Relaxed crystal structures

YRh3Si2 (P6/mmm), relaxed in r2SCAN:
{"group": "P6/mmm", "cell": {"a": 5.495, "c": 3.638}, "sites": [["Y", "1a", 0, 0, 0], ["Si", "2c", "1/3", "2/3", 0], ["Rh", "3g", 0.5, 0, 0.5]]}

YOs3Si2 (P6/mmm), relaxed in r2SCAN:
{"group": "P6/mmm", "cell": {"a": 5.495, "c": 3.711}, "sites": [["Y", "1a", 0, 0, 0], ["Si", "2c", "1/3", "2/3", 0], ["Os", "3g", 0.5, 0, 0.5]]}

YCo3Si2 (P6/mmm), relaxed in r2SCAN:
{"group": "P6/mmm", "cell": {"a": 5.159, "c": 3.476}, "sites": [["Y", "1a", 0, 0, 0], ["Si", "2c", "1/3", "2/3", 0], ["Co", "3g", 0.5, 0, 0.5]]}

YNi5Si3 (Cmcm), relaxed in r2SCAN:
{"group": "Cmcm", "cell": {"a": 3.641, "b": 11.564, "c": 11.455}, "sites": [["Y", "4c", 0, 0.1597, 0.25], ["Ni", "4a", 0, 0, 0], ["Ni", "8f", 0, 0.4491, 0.1455], ["Ni", "8f", 0, 0.803, 0.0677], ["Si", "8f", 0, 0.6165, 0.0398], ["Si", "4c", 0, 0.8871, 0.25]]}

YCoNi4Si3 (Cmcm), relaxed in r2SCAN:
{"group": "Cmcm", "cell": {"a": 3.644, "b": 11.484, "c": 11.478}, "sites": [["Y", "4c", 0, 0.1584, 0.25], ["Co", "4a", 0, 0, 0], ["Ni", "8f", 0, 0.4469, 0.1458], ["Ni", "8f", 0, 0.8029, 0.0679], ["Si", "8f", 0, 0.6146, 0.0399], ["Si", "4c", 0, 0.8872, 0.25]]}

YCo2Ni3Si3 (Cmcm), relaxed in r2SCAN:
{"group": "Cmcm", "cell": {"a": 3.689, "b": 11.559, "c": 11.336}, "sites": [["Y", "4c", 0, 0.1614, 0.25], ["Ni", "4a", 0, 0, 0], ["Co", "8f", 0, 0.4481, 0.1489], ["Ni", "8f", 0, 0.803, 0.0655], ["Si", "8f", 0, 0.6154, 0.0407], ["Si", "4c", 0, 0.8834, 0.25]]}

YNi5GeSi2 (Cmcm), relaxed in r2SCAN:
{"group": "Cmcm", "cell": {"a": 3.656, "b": 11.667, "c": 11.569}, "sites": [["Y", "4c", 0, 0.1526, 0.25], ["Ni", "4a", 0, 0, 0], ["Ni", "8f", 0, 0.4523, 0.1441], ["Ni", "8f", 0, 0.8023, 0.0623], ["Si", "8f", 0, 0.6165, 0.0386], ["Ge", "4c", 0, 0.8806, 0.25]]}

YNi4CuSi3 (Cmcm), relaxed in r2SCAN:
{"group": "Cmcm", "cell": {"a": 3.69, "b": 11.724, "c": 11.315}, "sites": [["Y", "4c", 0, 0.1677, 0.25], ["Cu", "4a", 0, 0, 0], ["Ni", "8f", 0, 0.453, 0.1442], ["Ni", "8f", 0, 0.8059, 0.067], ["Si", "8f", 0, 0.622, 0.041], ["Si", "4c", 0, 0.8912, 0.25]]}

YNi5Ge2Si (Cmcm), relaxed in r2SCAN:
{"group": "Cmcm", "cell": {"a": 3.684, "b": 11.855, "c": 11.546}, "sites": [["Y", "4c", 0, 0.1673, 0.25], ["Ni", "4a", 0, 0, 0], ["Ni", "8f", 0, 0.4477, 0.146], ["Ni", "8f", 0, 0.8076, 0.0734], ["Ge", "8f", 0, 0.6204, 0.0452], ["Si", "4c", 0, 0.8937, 0.25]]}
